Relaxed crystal structures

AgInSi2As4 (I-4), relaxed in r2SCAN:
{"group": "I-4", "cell": {"a": 5.839, "c": 11.047}, "sites": [["Ag", "2a", 0, 0, 0], ["In", "2c", 0, 0.5, 0.25], ["Si", "2b", 0, 0, 0.5], ["Si", "2d", 0, 0.5, 0.75], ["As", "8g", 0.2846, 0.2425, 0.1201]]}

HgCdSi2As4 (Pc), relaxed in r2SCAN:
{"group": "Pc", "cell": {"a": 6.897, "b": 8.359, "c": 6.9, "beta": 105.38}, "sites": [["Hg", "2a", 0, 0.8723, 0], ["Cd", "2a", 0.4977, 0.3755, 0.4963], ["Si", "2a", 0.4989, 0.8758, 0.4987], ["Si", "2a", -0.0004, 0.3736, -0.0015], ["As", "2a", 0.3954, 0.8937, 0.1437], ["As", "2a", 0.8921, 0.3973, 0.6439], ["As", "2a", 0.8549, 0.8569, 0.6043], ["As", "2a", 0.3541, 0.3544, 0.1022]]}

HgCdSi2As4 (P2221), relaxed in r2SCAN:
{"group": "P222_1", "cell": {"a": 5.909, "b": 10.975, "c": 5.915}, "sites": [["Hg", "2c", 0, 0.1271, 0.25], ["Cd", "2d", 0.5, 0.376, 0.25], ["Si", "2c", 0, 0.6252, 0.25], ["Si", "2d", 0.5, 0.8756, 0.25], ["As", "2a", 0.2882, 0, 0], ["As", "2b", 0.2093, 0.5, 0], ["As", "4e", 0.7483, 0.7494, 0.0402]]}

HgCdSi2As4 (I-4), relaxed in r2SCAN:
{"group": "I-4", "cell": {"a": 5.908, "c": 32.973}, "sites": [["Hg", "2a", 0, 0, 0], ["Hg", "4f", 0, 0.5, 0.0841], ["Cd", "4e", 0, 0, 0.3329], ["Cd", "2d", 0, 0.5, 0.75], ["Si", "2b", 0, 0, 0.5], ["Si", "4f", 0, 0.5, 0.9167], ["Si", "4e", 0, 0, 0.1668], ["Si", "2c", 0, 0.5, 0.25], ["As", "8g", 0.2887, 0.2506, 0.0418], ["As", "8g", 0.2516, 0.7902, 0.1253], ["As", "8g", 0.7903, 0.7501, 0.2084]]}

HgCdSi2As4 (Pc), relaxed in r2SCAN:
{"group": "Pn", "cell": {"a": 6.711, "b": 6.928, "c": 8.274, "beta": 90.03}, "sites": [["Hg", "2a", 0.995, 0.843, 0.624], ["Cd", "2a", 0.9915, 0.342, 0.8785], ["Si", "2a", -0.0127, 0.8187, 0.1278], ["Si", "2a", -0.0123, 0.3188, 0.3754], ["As", "2a", 0.3414, 0.8063, 0.1105], ["As", "2a", 0.3418, 0.3074, 0.3926], ["As", "2a", 0.3868, 0.8533, 0.6422], ["As", "2a", 0.3841, 0.3538, 0.8603]]}
